Relaxed structures from a DFT study of the etch step (*N)2(*NH)SiF + H2O(g) → (*N)(*NH)SiF(OH) + *NH (H2O breaking the Si-N back bond (to *N)) on β-Si3N4(0001) with 6.0 NH2 and 6.0 NH per nm²

They can include metastable forms and reference structures, such as a clean host or a free molecule. Learned potentials proposed many of the starting structures, and made any amorphous part.

A slab (FH45N68OSi45), relaxed in r2SCAN+rVV10 with the first 60 atoms held:
160
Lattice="13.1581 0 0 -6.5791 11.3953 0 0 0 25" pbc="T T F"
H 10.907 0.976 6
H 6.859 1.361 6
H 1.971 1.461 6
H 4.328 4.775 6
H 0.28 5.159 6
H 8.55 5.26 6
H -2.251 8.573 6
H 6.859 8.958 6
H 1.971 9.058 6
H 4.546 1.866 6.36
H -0.657 2.727 6.36
H 9.269 3.005 6.359
H -2.033 5.664 6.36
H 5.922 6.525 6.36
H 2.689 6.803 6.359
H 4.546 9.463 6.36
H -0.657 10.323 6.36
H -3.89 10.602 6.359
N 8.772 0 7.197
Si 10.487 0.212 7.197
Si 7.731 1.379 7.197
Si 1.52 2.207 7.197
N -0.203 2.392 7.197
N 4.609 2.426 7.197
N 8.752 2.779 7.197
N 2.193 3.798 7.197
Si 3.908 4.011 7.197
Si 1.152 5.177 7.197
Si 8.099 6.006 7.197
N -1.97 6.225 7.197
N 6.376 6.191 7.197
N 2.173 6.577 7.197
N -4.386 7.597 7.197
Si -2.672 7.809 7.197
Si 7.731 8.975 7.197
Si 1.52 9.804 7.197
N -0.203 9.989 7.197
N 4.609 10.023 7.197
N -4.406 10.375 7.197
N 4.386 0 8.649
N 10.985 1.02 8.649
N 1.97 1.372 8.649
N 6.783 1.406 8.649
Si 5.059 1.591 8.649
Si -1.152 2.42 8.649
Si 9.251 3.586 8.649
N -2.193 3.799 8.649
N 4.406 4.818 8.649
N 0.203 5.205 8.649
N 8.549 5.171 8.649
Si -1.52 5.389 8.649
Si 5.427 6.218 8.649
Si 2.672 7.384 8.649
N 4.386 7.597 8.649
N -2.173 8.617 8.649
N 1.97 8.969 8.649
N 6.782 9.003 8.649
Si 5.059 9.188 8.649
Si -1.152 10.017 8.649
Si -3.908 11.183 8.649
N 8.773 0 10.131
Si 10.493 0.2 10.102
Si 7.739 1.39 10.103
Si 1.507 2.215 10.087
N -0.219 2.391 10.097
N 4.616 2.414 10.097
N 8.761 2.793 10.096
N 2.192 3.803 10.126
Si 3.914 4.002 10.103
Si 1.158 5.193 10.102
Si 8.085 6.006 10.102
N -1.96 6.211 10.096
N 6.36 6.188 10.094
N 2.179 6.593 10.096
N -4.386 7.596 10.128
Si -2.665 7.797 10.103
Si 7.737 8.984 10.102
Si 1.506 9.804 10.103
N -0.219 9.989 10.095
N 4.618 10.01 10.094
N -4.4 10.388 10.094
N 1.969 1.385 11.534
N 10.989 1.002 11.558
N 6.795 1.415 11.557
Si 5.075 1.584 11.555
Si -1.165 2.404 11.56
Si 9.247 3.603 11.559
N 4.407 4.804 11.557
N 0.217 5.216 11.559
N 8.534 5.177 11.556
Si -1.504 5.388 11.561
Si 5.416 6.209 11.556
Si 2.668 7.402 11.559
N 4.386 7.598 11.647
N -2.171 8.601 11.555
N 1.951 8.974 11.558
N 6.795 9.01 11.553
Si 5.077 9.184 11.556
Si -1.164 10.003 11.557
Si -3.911 11.194 11.555
N -2.193 11.394 11.649
N -2.189 3.797 11.658
N -0.15 2.404 12.948
N 4.562 2.458 12.93
N 8.748 2.728 12.939
N 6.423 6.225 12.936
N -2.016 6.259 12.939
N 2.176 6.525 12.942
N -0.159 10.011 12.938
N 4.563 10.051 12.936
N -4.433 10.342 12.932
Si 10.473 0.226 13.022
Si 7.72 1.366 13.023
Si 1.537 2.239 12.952
Si 3.907 4.034 13.028
Si 1.145 5.168 13.023
Si 8.118 6.014 13.018
Si -2.685 7.834 13.023
Si 7.719 8.97 13.022
Si 1.536 9.805 13.022
N 8.767 0.001 13.184
N 2.197 3.798 13.171
N -4.388 7.605 13.18
H 9.5 2.688 13.626
H -0.477 3.097 13.623
H -2.429 5.628 13.625
H 2.928 6.476 13.631
H 6.088 6.91 13.613
H 4.164 9.417 13.626
H -0.515 10.666 13.631
H 4.406 1.857 13.73
H -3.773 10.418 13.699
F 1.986 1.398 14.264
N 10.911 1.129 14.428
N 6.735 1.297 14.445
N 4.34 4.925 14.436
N 0.148 5.072 14.429
N 8.679 5.182 14.427
N -2.237 8.721 14.438
N 6.718 8.885 14.429
N 2.098 8.978 14.429
H 5.32 5.165 14.507
H 11.891 1.313 14.582
H 8.358 4.234 14.56
H -0.52 5.813 14.583
H 1.797 8.025 14.575
H -1.252 8.885 14.586
H 6.083 9.655 14.581
H 6.146 2.08 14.691
H 10.455 0.828 15.278
H 7.229 0.961 15.26
H 4.029 4.469 15.287
H 0.645 4.833 15.276
H 8.604 5.717 15.28
H -2.684 8.393 15.284
H 7.224 8.662 15.275
H 2.067 9.515 15.284
H 3.07 1.996 15.608
O 3.796 2.335 16.152
H 3.91 1.676 16.84

A slab (FH45N68OSi45), relaxed in r2SCAN+rVV10 with the first 60 atoms held:
160
Lattice="13.1581 0 0 -6.5791 11.3953 0 0 0 25" pbc="T T F"
H 10.907 0.976 6
H 6.859 1.361 6
H 1.971 1.461 6
H 4.328 4.775 6
H 0.28 5.159 6
H 8.55 5.26 6
H -2.251 8.573 6
H 6.859 8.958 6
H 1.971 9.058 6
H 4.546 1.866 6.36
H -0.657 2.727 6.36
H 9.269 3.005 6.359
H -2.033 5.664 6.36
H 5.922 6.525 6.36
H 2.689 6.803 6.359
H 4.546 9.463 6.36
H -0.657 10.323 6.36
H -3.89 10.602 6.359
N 8.772 0 7.197
Si 10.487 0.212 7.197
Si 7.731 1.379 7.197
Si 1.52 2.207 7.197
N -0.203 2.392 7.197
N 4.609 2.426 7.197
N 8.752 2.779 7.197
N 2.193 3.798 7.197
Si 3.908 4.011 7.197
Si 1.152 5.177 7.197
Si 8.099 6.006 7.197
N -1.97 6.225 7.197
N 6.376 6.191 7.197
N 2.173 6.577 7.197
N -4.386 7.597 7.197
Si -2.672 7.809 7.197
Si 7.731 8.975 7.197
Si 1.52 9.804 7.197
N -0.203 9.989 7.197
N 4.609 10.023 7.197
N -4.406 10.375 7.197
N 4.386 0 8.649
N 10.985 1.02 8.649
N 1.97 1.372 8.649
N 6.783 1.406 8.649
Si 5.059 1.591 8.649
Si -1.152 2.42 8.649
Si 9.251 3.586 8.649
N -2.193 3.799 8.649
N 4.406 4.818 8.649
N 0.203 5.205 8.649
N 8.549 5.171 8.649
Si -1.52 5.389 8.649
Si 5.427 6.218 8.649
Si 2.672 7.384 8.649
N 4.386 7.597 8.649
N -2.173 8.617 8.649
N 1.97 8.969 8.649
N 6.782 9.003 8.649
Si 5.059 9.188 8.649
Si -1.152 10.017 8.649
Si -3.908 11.183 8.649
N 8.773 0.004 10.128
Si 10.494 0.201 10.103
Si 7.739 1.393 10.102
Si 1.507 2.215 10.087
N -0.219 2.39 10.098
N 4.619 2.415 10.098
N 8.761 2.794 10.097
N 2.193 3.802 10.113
Si 3.913 4.001 10.1
Si 1.156 5.188 10.102
Si 8.085 6.006 10.103
N -1.962 6.211 10.096
N 6.359 6.188 10.096
N 2.179 6.591 10.098
N -4.386 7.595 10.127
Si -2.666 7.796 10.103
Si 7.738 8.984 10.102
Si 1.507 9.81 10.1
N -0.219 9.99 10.096
N 4.618 10.01 10.095
N -4.4 10.388 10.096
N 1.972 1.388 11.534
Si 2.668 7.409 11.55
N 10.991 1.001 11.559
N 6.797 1.415 11.558
Si 5.078 1.586 11.557
Si -1.162 2.405 11.563
Si 9.249 3.604 11.56
N 4.403 4.804 11.554
N 0.215 5.207 11.554
N 8.535 5.177 11.557
Si -1.503 5.389 11.561
Si 5.416 6.204 11.559
N -2.174 8.603 11.555
N 1.963 8.986 11.554
N 6.796 9.005 11.553
Si 5.08 9.183 11.555
Si -1.168 10.004 11.556
Si -3.915 11.196 11.557
N 4.384 0.003 11.655
N -2.188 3.797 11.66
N 4.386 7.598 11.653
N 4.574 2.465 12.939
N 8.75 2.727 12.94
N 6.423 6.211 12.941
N -2.003 6.263 12.941
N 2.137 6.546 12.926
N -0.159 10.007 12.936
N 4.568 10.052 12.936
N -4.445 10.348 12.934
Si 10.479 0.227 13.025
Si 7.725 1.363 13.023
Si 1.539 2.241 12.955
N -0.15 2.398 12.954
Si 3.89 4.027 13.02
Si 1.129 5.171 13.028
Si 8.121 6.012 13.021
Si -2.682 7.834 13.027
Si 7.72 8.967 13.023
Si 1.534 9.809 13.016
N 2.188 3.811 13.122
N -4.387 7.603 13.177
N 2.195 11.394 13.184
H 9.503 2.689 13.626
H -0.475 3.09 13.631
H -2.394 5.633 13.64
H 6.086 6.883 13.63
H 4.222 9.415 13.648
H -0.516 10.656 13.635
H 4.329 1.844 13.701
H -3.804 10.448 13.714
H 2.638 6.84 13.752
F 2.023 1.431 14.263
N 10.912 1.126 14.432
N 6.736 1.296 14.441
N 8.684 5.183 14.428
N -2.246 8.724 14.439
N 6.721 8.884 14.435
N 4.391 4.711 14.531
N 0.198 5.065 14.463
N 2.049 8.973 14.453
H 11.888 1.321 14.594
H 8.379 4.232 14.572
H 5.39 4.884 14.57
H -1.268 8.902 14.608
H 6.127 9.683 14.606
H 6.154 2.092 14.659
H -0.478 5.778 14.686
H 1.5 8.168 14.725
H 3.934 5.568 14.818
H 2.148 9.592 15.248
H 10.442 0.853 15.283
H 7.226 0.983 15.268
H 0.708 4.721 15.272
H 8.641 5.72 15.283
H -2.719 8.434 15.284
H 7.24 8.651 15.271
H 3.087 3.865 15.869
H 2.066 2.759 16.008
O 2.299 3.614 16.383

A slab (FH45N68OSi45), relaxed in r2SCAN+rVV10 with the first 60 atoms held:
160
Lattice="13.1581 0 0 -6.5791 11.3953 0 0 0 25" pbc="T T F"
H 10.907 0.976 6
H 6.859 1.361 6
H 1.971 1.461 6
H 4.328 4.775 6
H 0.28 5.159 6
H 8.55 5.26 6
H -2.251 8.573 6
H 6.859 8.958 6
H 1.971 9.058 6
H 4.546 1.866 6.36
H -0.657 2.727 6.36
H 9.269 3.005 6.359
H -2.033 5.664 6.36
H 5.922 6.525 6.36
H 2.689 6.803 6.359
H 4.546 9.463 6.36
H -0.657 10.323 6.36
H -3.89 10.602 6.359
N 8.772 0 7.197
Si 10.487 0.212 7.197
Si 7.731 1.379 7.197
Si 1.52 2.207 7.197
N -0.203 2.392 7.197
N 4.609 2.426 7.197
N 8.752 2.779 7.197
N 2.193 3.798 7.197
Si 3.908 4.011 7.197
Si 1.152 5.177 7.197
Si 8.099 6.006 7.197
N -1.97 6.225 7.197
N 6.376 6.191 7.197
N 2.173 6.577 7.197
N -4.386 7.597 7.197
Si -2.672 7.809 7.197
Si 7.731 8.975 7.197
Si 1.52 9.804 7.197
N -0.203 9.989 7.197
N 4.609 10.023 7.197
N -4.406 10.375 7.197
N 4.386 0 8.649
N 10.985 1.02 8.649
N 1.97 1.372 8.649
N 6.783 1.406 8.649
Si 5.059 1.591 8.649
Si -1.152 2.42 8.649
Si 9.251 3.586 8.649
N -2.193 3.799 8.649
N 4.406 4.818 8.649
N 0.203 5.205 8.649
N 8.549 5.171 8.649
Si -1.52 5.389 8.649
Si 5.427 6.218 8.649
Si 2.672 7.384 8.649
N 4.386 7.597 8.649
N -2.173 8.617 8.649
N 1.97 8.969 8.649
N 6.782 9.003 8.649
Si 5.059 9.188 8.649
Si -1.152 10.017 8.649
Si -3.908 11.183 8.649
N 8.773 0.001 10.131
Si 10.493 0.199 10.102
Si 7.739 1.391 10.102
Si 1.507 2.216 10.086
N -0.219 2.39 10.098
N 4.616 2.414 10.096
N 8.761 2.793 10.096
N 2.192 3.803 10.123
Si 3.914 4.002 10.102
Si 1.158 5.194 10.103
Si 8.085 6.006 10.102
N -1.961 6.211 10.095
N 6.36 6.187 10.095
N 2.18 6.593 10.096
N -4.386 7.596 10.128
Si -2.666 7.797 10.103
Si 7.737 8.984 10.102
Si 1.506 9.805 10.102
N -0.22 9.99 10.095
N 4.618 10.01 10.095
N -4.401 10.388 10.095
N 1.97 1.385 11.533
N 10.989 1.001 11.559
N 6.795 1.417 11.556
Si 5.075 1.585 11.554
Si -1.164 2.404 11.561
Si 9.248 3.604 11.558
N 4.408 4.801 11.557
N 0.216 5.217 11.558
N 8.536 5.178 11.557
Si -1.504 5.39 11.56
Si 5.417 6.206 11.559
Si 2.667 7.402 11.559
N 4.386 7.596 11.649
N -2.174 8.604 11.555
N 1.952 8.975 11.557
N 6.794 9.009 11.554
Si 5.076 9.182 11.557
Si -1.165 10.004 11.557
Si -3.913 11.193 11.556
N 4.385 0.001 11.652
N -2.188 3.797 11.658
Si 1.537 2.241 12.947
N 4.56 2.459 12.933
N 8.751 2.727 12.938
N 6.422 6.211 12.94
N -2.014 6.262 12.937
N 2.169 6.531 12.941
N -0.158 10.013 12.937
N 4.563 10.05 12.936
N -4.44 10.348 12.936
Si 10.474 0.224 13.023
Si 7.724 1.364 13.018
N -0.15 2.4 12.951
Si 3.901 4.036 13.028
Si 1.137 5.173 13.027
Si 8.119 6.014 13.02
Si -2.685 7.835 13.024
Si 7.717 8.97 13.024
Si 1.536 9.804 13.022
N 8.768 0 13.184
N 2.192 3.803 13.161
N -4.39 7.606 13.179
H 9.504 2.685 13.624
H -0.471 3.102 13.621
H -2.414 5.631 13.631
H 2.919 6.489 13.631
H 6.079 6.883 13.626
H 4.166 9.416 13.628
H -0.518 10.659 13.636
H 4.332 1.834 13.696
H -3.783 10.427 13.705
F 2.014 1.437 14.274
N 10.91 1.128 14.429
N 6.73 1.315 14.438
N 4.314 4.914 14.444
N 0.156 5.064 14.436
N 8.685 5.185 14.427
N -2.24 8.723 14.437
N 6.717 8.884 14.432
N 2.095 8.978 14.432
H 11.89 1.32 14.578
H 6.167 2.131 14.631
H 8.371 4.235 14.567
H 5.283 5.139 14.612
H -0.509 5.801 14.617
H 1.784 8.029 14.582
H -1.255 8.882 14.594
H 6.084 9.656 14.584
H 10.462 0.819 15.28
H 7.235 1.033 15.267
H 3.823 4.638 15.285
H 0.65 4.773 15.272
H 8.627 5.722 15.281
H -2.697 8.409 15.282
H 7.228 8.667 15.277
H 2.058 9.519 15.284
H 2.162 2.863 15.621
O 2.189 3.5 16.349
H 2.087 2.966 17.14

A slab (FH45N68OSi45), relaxed in r2SCAN+rVV10 with the first 60 atoms held:
160
Lattice="13.1581 0 0 -6.5791 11.3953 0 0 0 25" pbc="T T F"
H 10.907 0.976 6
H 6.859 1.361 6
H 1.971 1.461 6
H 4.328 4.775 6
H 0.28 5.159 6
H 8.55 5.26 6
H -2.251 8.573 6
H 6.859 8.958 6
H 1.971 9.058 6
H 4.546 1.866 6.36
H -0.657 2.727 6.36
H 9.269 3.005 6.359
H -2.033 5.664 6.36
H 5.922 6.525 6.36
H 2.689 6.803 6.359
H 4.546 9.463 6.36
H -0.657 10.323 6.36
H -3.89 10.602 6.359
N 8.772 0 7.197
Si 10.487 0.212 7.197
Si 7.731 1.379 7.197
Si 1.52 2.207 7.197
N -0.203 2.392 7.197
N 4.609 2.426 7.197
N 8.752 2.779 7.197
N 2.193 3.798 7.197
Si 3.908 4.011 7.197
Si 1.152 5.177 7.197
Si 8.099 6.006 7.197
N -1.97 6.225 7.197
N 6.376 6.191 7.197
N 2.173 6.577 7.197
N -4.386 7.597 7.197
Si -2.672 7.809 7.197
Si 7.731 8.975 7.197
Si 1.52 9.804 7.197
N -0.203 9.989 7.197
N 4.609 10.023 7.197
N -4.406 10.375 7.197
N 4.386 0 8.649
N 10.985 1.02 8.649
N 1.97 1.372 8.649
N 6.783 1.406 8.649
Si 5.059 1.591 8.649
Si -1.152 2.42 8.649
Si 9.251 3.586 8.649
N -2.193 3.799 8.649
N 4.406 4.818 8.649
N 0.203 5.205 8.649
N 8.549 5.171 8.649
Si -1.52 5.389 8.649
Si 5.427 6.218 8.649
Si 2.672 7.384 8.649
N 4.386 7.597 8.649
N -2.173 8.617 8.649
N 1.97 8.969 8.649
N 6.782 9.003 8.649
Si 5.059 9.188 8.649
Si -1.152 10.017 8.649
Si -3.908 11.183 8.649
N 8.77 0.016 10.135
Si 10.493 0.214 10.111
Si 7.729 1.403 10.108
Si 1.504 2.212 10.095
N -0.222 2.411 10.115
N 4.596 2.409 10.092
N 8.76 2.798 10.099
Si 3.905 4.002 10.111
Si 1.154 5.194 10.12
Si 8.076 5.99 10.106
N -1.961 6.212 10.093
N 6.35 6.17 10.101
N 2.182 6.593 10.089
N 8.767 7.574 10.132
Si -2.672 7.794 10.096
Si 7.744 8.964 10.093
Si 1.512 9.816 10.096
N -0.213 9.989 10.089
N 4.619 10.023 10.092
N -4.343 10.315 10.065
N 2.187 3.798 10.151
N 1.879 1.25 11.464
Si 2.689 7.424 11.529
N -2.179 8.609 11.549
N 1.966 8.992 11.545
Si 5.085 9.191 11.546
Si -1.152 10.001 11.546
Si -3.872 11.143 11.511
N 10.995 1.013 11.578
N 6.778 1.453 11.562
Si 5.051 1.603 11.564
Si -1.151 2.427 11.581
Si 9.248 3.606 11.561
N 4.372 4.795 11.581
N 0.219 5.249 11.585
N 8.525 5.173 11.564
Si -1.502 5.394 11.559
Si 5.4 6.191 11.565
N 4.404 7.607 11.622
N 6.806 9.047 11.553
N -2.178 11.393 11.632
N -2.192 3.806 11.653
H 1.007 1.064 11.955
N 4.441 2.436 12.925
N 8.754 2.724 12.943
N 6.418 6.223 12.933
N -2.062 6.255 12.92
N 2.221 6.568 12.903
N -0.156 10.008 12.93
N 4.567 10.048 12.935
Si 10.461 0.212 13.027
Si 7.708 1.369 13.023
Si 8.11 6.022 13.018
Si -2.694 7.832 13.011
Si 7.714 8.978 13.026
Si 1.537 9.8 13.018
N -4.394 10.353 12.956
N -0.24 2.369 13.053
Si 3.817 4.026 13.056
Si 1.118 5.298 13.09
N 8.756 0.006 13.174
N -4.397 7.619 13.178
N 2.104 3.891 13.363
H 3.943 1.793 13.539
H -2.454 5.625 13.617
H 2.936 6.572 13.626
H 6.055 6.861 13.639
H 4.165 9.409 13.62
H -3.597 10.21 13.585
H -0.496 10.686 13.612
H -0.991 2.407 13.748
H 9.474 2.745 13.658
H 1.966 0.432 13.893
Si 1.208 2.574 13.949
O 2.083 1.28 14.383
N 6.681 1.304 14.401
N 4.353 4.913 14.433
N 8.666 5.195 14.432
H -0.575 6.182 14.445
N -2.25 8.74 14.41
N 6.72 8.915 14.432
N 2.092 8.98 14.431
N 10.891 1.03 14.505
H 5.945 1.991 14.488
N 0.23 5.58 14.52
H 8.305 4.265 14.588
H 5.341 5.053 14.577
H 1.746 8.047 14.612
H -1.272 8.945 14.552
H 6.051 9.657 14.571
H 11.815 0.89 14.892
H 10.206 0.893 15.236
H 0.085 4.839 15.187
H 7.106 1.084 15.289
H 3.865 4.708 15.292
H 8.623 5.745 15.279
H -2.697 8.452 15.269
H 7.226 8.718 15.285
H 2.066 9.541 15.271
F 0.596 2.961 15.404

A slab (FH45N68OSi45), relaxed in r2SCAN+rVV10 with the first 60 atoms held:
160
Lattice="13.1581 0 0 -6.5791 11.3953 0 0 0 25" pbc="T T F"
H 10.907 0.976 6
H 6.859 1.361 6
H 1.971 1.461 6
H 4.328 4.775 6
H 0.28 5.159 6
H 8.55 5.26 6
H -2.251 8.573 6
H 6.859 8.958 6
H 1.971 9.058 6
H 4.546 1.866 6.36
H -0.657 2.727 6.36
H 9.268 3.005 6.359
H -2.033 5.664 6.36
H 5.922 6.525 6.36
H 2.69 6.803 6.359
H 4.546 9.463 6.36
H -0.657 10.323 6.36
H -3.89 10.602 6.359
N 8.772 0 7.197
Si 10.487 0.212 7.197
Si 7.731 1.378 7.197
Si 1.52 2.207 7.197
N -0.203 2.392 7.197
N 4.609 2.426 7.197
N 8.752 2.779 7.197
N 2.193 3.798 7.197
Si 3.908 4.011 7.197
Si 1.152 5.177 7.197
Si 8.099 6.006 7.197
N -1.97 6.225 7.197
N 6.376 6.19 7.197
N 2.173 6.577 7.197
N -4.386 7.597 7.197
Si -2.672 7.809 7.197
Si 7.731 8.975 7.197
Si 1.52 9.804 7.197
N -0.203 9.989 7.197
N 4.609 10.023 7.197
N -4.406 10.375 7.197
N 4.386 0 8.649
N 10.985 1.02 8.649
N 1.97 1.372 8.649
N 6.782 1.406 8.649
Si 5.059 1.591 8.649
Si -1.152 2.42 8.649
Si 9.251 3.586 8.649
N -2.193 3.798 8.649
N 4.406 4.818 8.649
N 0.203 5.205 8.649
N 8.549 5.171 8.649
Si -1.52 5.39 8.649
Si 5.427 6.218 8.649
Si 2.672 7.384 8.649
N 4.386 7.597 8.649
N -2.173 8.617 8.649
N 1.97 8.969 8.649
N 6.782 9.003 8.649
Si 5.059 9.188 8.649
Si -1.152 10.017 8.649
Si -3.908 11.183 8.649
N 8.775 0.012 10.136
Si 10.498 0.21 10.113
Si 7.735 1.399 10.104
Si 1.505 2.214 10.085
N -0.216 2.392 10.112
N 4.627 2.42 10.094
N 8.761 2.795 10.097
Si 3.913 4.001 10.112
Si 1.156 5.195 10.119
Si 8.078 5.993 10.106
N -1.96 6.209 10.094
N 6.351 6.167 10.103
N 2.184 6.592 10.088
N 8.767 7.583 10.131
Si -2.669 7.791 10.098
Si 7.737 8.971 10.098
Si 1.514 9.814 10.098
N -0.212 9.986 10.091
N 4.621 10.018 10.094
N -4.388 10.358 10.08
N 2.191 3.8 10.157
N 2.017 1.33 11.446
Si 2.691 7.418 11.529
N 1.97 8.986 11.546
Si -3.879 11.159 11.521
N 11.003 1.003 11.581
N 6.79 1.438 11.563
Si 5.07 1.586 11.554
Si -1.133 2.406 11.589
Si 9.256 3.601 11.558
N -2.184 3.793 11.643
N 4.372 4.793 11.59
N 0.221 5.246 11.582
N 8.531 5.171 11.562
Si -1.502 5.383 11.557
Si 5.403 6.19 11.568
N 4.406 7.603 11.626
N -2.177 8.602 11.551
N 6.804 9.034 11.558
Si 5.085 9.189 11.551
Si -1.147 9.991 11.554
N -2.17 11.38 11.651
H 2.53 1.957 12.057
N 4.435 2.433 12.907
N 8.759 2.72 12.94
N -2.06 6.246 12.919
N 6.42 6.216 12.939
N 2.226 6.549 12.898
N -0.148 9.992 12.936
N 4.568 10.043 12.939
Si 10.472 0.212 13.035
Si 7.721 1.362 13.022
Si 8.113 6.016 13.018
Si -2.692 7.823 13.011
Si 7.716 8.976 13.028
Si 1.546 9.793 13.021
N -4.39 10.348 12.958
N -0.278 2.438 13.09
Si 3.823 4.031 13.068
Si 1.119 5.281 13.085
N -4.396 7.613 13.178
N 2.185 11.392 13.181
N 2.105 3.865 13.368
H 4.071 1.792 13.608
H 9.491 2.711 13.646
H -2.464 5.617 13.612
H 2.925 6.58 13.634
H 6.067 6.87 13.636
H 4.171 9.402 13.626
H -3.594 10.208 13.587
H -0.496 10.662 13.621
H -1.02 2.692 13.743
H 1.896 0.411 13.857
Si 1.174 2.565 13.974
O 2.05 1.259 14.345
N 6.693 1.308 14.406
N 8.676 5.188 14.43
H -0.583 6.153 14.438
N -2.246 8.726 14.414
N 6.722 8.911 14.435
N 2.098 8.964 14.432
N 10.87 1.045 14.508
H 6.019 2.05 14.535
N 4.366 4.888 14.453
N 0.233 5.566 14.515
H 8.337 4.248 14.576
H 5.349 5.068 14.586
H 1.734 8.038 14.615
H -1.266 8.918 14.565
H 6.063 9.663 14.574
H 11.824 1.041 14.838
H 0.121 4.846 15.21
H 10.248 0.798 15.266
H 7.133 1.055 15.278
H 3.877 4.702 15.316
H 8.622 5.73 15.281
H -2.702 8.44 15.268
H 7.233 8.718 15.286
H 2.084 9.525 15.272
F 0.611 2.958 15.444
